Relaxed structures: R-3c LaAlO3(01-12) on Fd-3m C(100)

2 cells of LaAlO3(01-12) on 9 of C(100), with [20-2-1] along [011]; the film is strained by +0.0% and −0.2% in the plane and +0.2% along its normal. The learned potential PET-MAD placed the film on the substrate, for up to three pairs of terminations. DFT then relaxed up to 6 Å on each side of the interface, with the rest of the substrate held and the rest of the film rigid, and the same atoms of each slab alone.

The strained slab of R-3c LaAlO3(01-12) alone (20 Al, 20 La and 60 O atoms), relaxed in r2SCAN+rVV10:
100
Lattice="7.5494 0 0 0 7.5494 0 0 0 33.6" pbc="T T F"
O 0.5 0.877 7.285
O 4.275 4.65 7.285
La 6.542 2.39 7.566
La 2.768 6.164 7.567
O 2.708 0.543 9.063
Al 0.793 0.596 9.074
O 4.601 2.455 9.077
O 6.482 4.317 9.064
Al 4.568 4.371 9.075
O 0.826 6.23 9.076
O 6.37 0.676 9.34
O 0.729 2.568 9.325
O 2.596 4.451 9.34
O 4.504 6.343 9.325
Al 4.508 0.651 9.41
Al 0.733 4.426 9.41
La 2.622 2.534 11.027
La 6.397 6.309 11.027
O 0.874 0.537 11.051
O 4.648 4.312 11.051
O 4.398 0.751 11.179
La 6.41 2.52 11.151
O 0.623 4.526 11.178
La 2.635 6.295 11.151
O 6.419 0.562 12.886
O 0.685 2.523 12.913
O 2.644 4.337 12.886
O 4.46 6.298 12.914
Al 0.757 0.636 12.992
Al 4.523 0.644 13.03
Al 0.749 4.418 13.03
Al 4.532 4.411 12.992
O 2.637 0.713 13.113
O 4.599 2.529 13.096
O 6.412 4.488 13.113
O 0.825 6.304 13.096
O 4.627 0.565 14.903
O 0.654 0.725 14.904
La 2.646 2.529 14.903
La 6.415 2.532 14.903
O 0.852 4.34 14.903
O 4.429 4.499 14.904
La 2.64 6.307 14.903
La 6.42 6.304 14.903
O 2.646 0.573 16.695
O 4.459 2.535 16.712
O 6.42 4.348 16.695
O 0.685 6.31 16.712
Al 0.758 0.648 16.797
Al 4.532 0.648 16.797
Al 0.758 4.423 16.797
Al 4.533 4.423 16.797
O 6.419 0.72 16.899
O 0.832 2.537 16.882
O 2.644 4.495 16.899
O 4.607 6.311 16.882
O 0.86 0.572 18.689
O 4.436 0.732 18.69
La 2.647 2.54 18.69
La 6.428 2.537 18.69
O 4.634 4.347 18.689
O 0.661 4.506 18.69
La 2.653 6.311 18.69
La 6.422 6.314 18.69
O 6.427 0.581 20.482
O 0.692 2.542 20.498
O 2.653 4.355 20.482
O 4.467 6.317 20.498
Al 0.765 0.655 20.584
Al 4.54 0.656 20.584
Al 0.765 4.43 20.584
Al 4.54 4.43 20.584
O 2.652 0.727 20.686
O 4.614 2.544 20.669
O 6.426 4.502 20.686
O 0.839 6.318 20.669
O 4.658 0.549 22.411
La 6.435 2.547 22.436
O 0.884 4.324 22.411
La 2.66 6.322 22.436
O 0.656 0.749 22.531
O 4.431 4.524 22.531
La 2.672 2.534 22.56
La 6.447 6.308 22.56
Al 4.564 0.638 24.179
Al 0.79 4.413 24.179
O 2.7 0.608 24.264
O 4.568 2.498 24.277
O 6.475 4.382 24.264
O 0.793 6.273 24.277
Al 0.71 0.715 24.504
O 6.364 0.753 24.503
O 0.698 2.609 24.496
O 2.59 4.528 24.503
Al 4.484 4.49 24.504
O 4.473 6.383 24.496
La 6.258 2.72 26.027
La 2.483 6.495 26.027
O 0.995 0.44 26.3
O 4.769 4.215 26.3
